Relaxed crystal structures

Pb2SnO4 (Pbam), relaxed in HSE06+D3:
{"group": "Pbam", "cell": {"a": 8.983, "b": 8.355, "c": 6.289}, "sites": [["Sn", "4f", 0, 0.5, 0.2493], ["Pb", "4g", 0.1516, 0.1501, 0], ["Pb", "4h", 0.1679, 0.8721, 0.5], ["O", "8i", 0.1652, 0.3326, 0.2499], ["O", "4g", 0.0931, 0.6304, 0], ["O", "4h", 0.1179, 0.6024, 0.5]]}

Pb3Ti2O7 (Cmc21), relaxed in HSE06+D3:
{"group": "Cmc2_1", "cell": {"a": 20.657, "b": 5.521, "c": 5.584}, "sites": [["Pb", "4a", 0, 0.2464, 0.065], ["Pb", "8b", 0.1853, 0.2317, 0.0726], ["Ti", "8b", 0.0953, 0.747, 0.0426], ["O", "4a", 0, 0.737, -0.0026], ["O", "8b", 0.1873, 0.787, -0.0041], ["O", "8b", 0.0911, 1.0136, 0.2431], ["O", "8b", 0.0987, 0.5056, 0.2664]]}

Pb4O3Br2 (Ccce), relaxed in HSE06+D3:
{"group": "Ccce", "origin": 1, "cell": {"a": 5.766, "b": 12.963, "c": 11.035}, "sites": [["Pb", "16i", 0.2908, 0.1014, 0.1384], ["O", "4b", 0, 0, 0.5], ["O", "8g", 0, 0, 0.2299], ["Br", "8h", 0.25, 0.25, 0.3742]]}

Pb4O3Br2 (Pbam), relaxed in HSE06+D3:
{"group": "Pbam", "cell": {"a": 20.733, "b": 7.222, "c": 5.707}, "sites": [["Pb", "4h", 0.191, 0.7249, 0.5], ["Pb", "4g", 0.105, 0.519, 0], ["Pb", "4g", 0.0906, 1.0138, 0], ["Pb", "4h", 0.0154, 0.7586, 0.5], ["O", "4e", 0, 0, 0.2501], ["O", "8i", 0.1081, 0.7576, 0.2478], ["Br", "4h", 0.1459, 0.3151, 0.5], ["Br", "4g", 0.24, 0.5158, 0]]}

Pb4O3I2 (Pbam), relaxed in r2SCAN+rVV10:
{"group": "Pbam", "cell": {"a": 7.566, "b": 22.48, "c": 5.762}, "sites": [["Pb", "4g", 0.0574, 0.0805, 0], ["Pb", "4g", 0.093, 0.3826, 0], ["Pb", "4h", 0.1133, 0.8142, 0.5], ["Pb", "4h", 0.2235, 0.9732, 0.5], ["O", "4e", 0, 0, 0.2522], ["O", "8i", 0.1781, 0.8886, 0.2506], ["I", "4g", 0.1235, 0.251, 0], ["I", "4h", 0.1918, 0.6396, 0.5]]}

Pb2TeO5 (C2/c), relaxed in r2SCAN+rVV10:
{"group": "I2/a", "cell": {"a": 7.528, "b": 5.715, "c": 10.832, "beta": 91.62}, "sites": [["Te", "4a", 0, 0, 0], ["O", "4e", 0.25, 0.1279, 0], ["O", "8f", 0.9258, 0.2987, 0.0559], ["O", "8f", 0.037, 0.8894, 0.1659], ["Pb", "8f", 0.1596, 0.5064, 0.1601]]}

Pb2MoO5 (Cc), relaxed in HSE06+D3:
{"group": "Ia", "cell": {"a": 7.996, "b": 5.608, "c": 10.466, "beta": 92.19}, "sites": [["Mo", "4a", 0.022, 0.0255, 0.002], ["O", "4a", 0.224, 0.1412, 0.0026], ["O", "4a", 0.9086, 0.288, 0.0608], ["O", "4a", 0.0554, 0.7039, 0.9541], ["O", "4a", 0.0197, 0.8995, 0.1733], ["O", "4a", 0.9444, 0.0945, 0.837], ["Pb", "4a", 0.1315, 0.5263, 0.161], ["Pb", "4a", 0.8465, 0.4973, 0.8418]]}

Pb2TeO5 (C2/c), relaxed in r2SCAN+rVV10:
{"group": "A2/a", "cell": {"a": 7.474, "b": 5.755, "c": 11.012, "beta": 91.39}, "sites": [["Te", "4a", 0, 0, 0], ["O", "4e", 0.25, 0.1303, 0], ["O", "8f", 0.9237, 0.3008, 0.0531], ["O", "8f", 0.0393, 0.8994, 0.1626], ["Pb", "8f", 0.1566, 0.5226, 0.1572]]}

Pb2UO5 (C2/c), relaxed in HSE06+D3:
{"group": "I2/a", "cell": {"a": 8.023, "b": 5.842, "c": 10.998, "beta": 93.89}, "sites": [["U", "4a", 0, 0, 0], ["O", "4e", 0.25, 0.1825, 0], ["O", "8f", 0.9102, 0.3256, 0.0508], ["O", "8f", 0.0524, 0.9156, 0.1628], ["Pb", "8f", 0.1708, 0.4997, 0.14]]}

Pb2UO5 (Pbcn), relaxed in HSE06+D3:
{"group": "Pbcn", "cell": {"a": 11.852, "b": 5.846, "c": 8.031}, "sites": [["U", "4a", 0, 0, 0], ["O", "4c", 0, 0.1832, 0.25], ["O", "8d", 0.0486, 0.3286, 0.9065], ["O", "8d", 0.1493, 0.9108, 0.0315], ["Pb", "8d", 0.1284, 0.498, 0.1607]]}

Pb2WO5 (Cc), relaxed in r2SCAN+rVV10:
{"group": "Ia", "cell": {"a": 7.797, "b": 5.656, "c": 10.644, "beta": 91.93}, "sites": [["W", "4a", 0.018, 0.017, 0.002], ["O", "4a", 0.2329, 0.1292, 0.0024], ["O", "4a", 0.9091, 0.293, 0.0585], ["O", "4a", 0.0582, 0.7018, 0.9497], ["O", "4a", 0.0195, 0.8952, 0.1707], ["O", "4a", 0.9452, 0.1006, 0.8358], ["Pb", "4a", 0.1355, 0.5183, 0.1625], ["Pb", "4a", 0.8383, 0.4937, 0.8432]]}

Pb2UO5 (Pbca), relaxed in HSE06+D3:
{"group": "Pbca", "cell": {"a": 22.435, "b": 5.886, "c": 8.031}, "sites": [["U", "8c", 0.1212, 0.2425, 0.9707], ["O", "8c", 0.1204, 0.4254, 0.2207], ["O", "8c", 0.1451, 0.5739, 0.8873], ["O", "8c", 0.1998, 0.1515, 0.0013], ["Pb", "8c", 0.1856, 0.7394, 0.143], ["O", "8c", 0.0937, 0.9246, 0.0726], ["O", "8c", 0.0409, 0.3285, 0.932], ["Pb", "8c", 0.0491, 0.7338, 0.8338]]}

Pb2UO5 (P2/c), relaxed in HSE06+D3:
{"group": "P2/c", "cell": {"a": 22.687, "b": 5.874, "c": 8.03, "beta": 91.45}, "sites": [["U", "2a", 0, 0, 0], ["O", "2e", 0, 0.1841, 0.25], ["O", "4g", 0.0252, 0.3243, 0.907], ["O", "4g", 0.0784, 0.921, 0.0477], ["Pb", "4g", 0.0676, 0.5008, 0.1609], ["U", "4g", 0.2404, 0.4954, 0.9659], ["O", "4g", 0.2396, 0.682, 0.2165], ["O", "4g", 0.2644, 0.8278, 0.8818], ["O", "4g", 0.3182, 0.4089, 0.0031], ["Pb", "4g", 0.3052, 0.9923, 0.1397], ["O", "4g", 0.2141, 0.1748, 0.0658], ["O", "4g", 0.1617, 0.5764, 0.9213], ["Pb", "4g", 0.1711, 0.9933, 0.8157], ["U", "2d", 0.5, 0, 0], ["O", "2f", 0.5, 0.184, 0.25], ["O", "4g", 0.4748, 0.3285, 0.9048], ["O", "4g", 0.4221, 0.9117, 0.0256], ["Pb", "4g", 0.4332, 0.4974, 0.1553]]}

Pb2UO5 (P21/c), relaxed in HSE06+D3:
{"group": "P2_1/c", "cell": {"a": 8.211, "b": 5.752, "c": 11.616, "beta": 109.14}, "sites": [["U", "2a", 0, 0, 0], ["U", "2b", 0.5, 0, 0], ["O", "4e", 0.2532, 0.1128, 0.0019], ["O", "4e", 1.0097, 0.255, 0.1176], ["O", "4e", 0.1048, 0.7937, 0.1491], ["O", "4e", 0.5914, 0.2753, 0.0891], ["O", "4e", 0.5476, 0.8138, 0.1721], ["Pb", "4e", 0.3443, 0.5031, 0.1481], ["Pb", "4e", 0.845, 0.5466, 0.1788]]}

Pb2UO5 (Immm), relaxed in HSE06+D3:
{"group": "Immm", "cell": {"a": 4.232, "b": 5.805, "c": 10.442}, "sites": [["Pb", "4i", 0, 0, 0.33], ["U", "2a", 0, 0, 0], ["O", "2b", 0, 0.5, 0.5], ["O", "8l", 0, 0.2361, 0.1443]]}
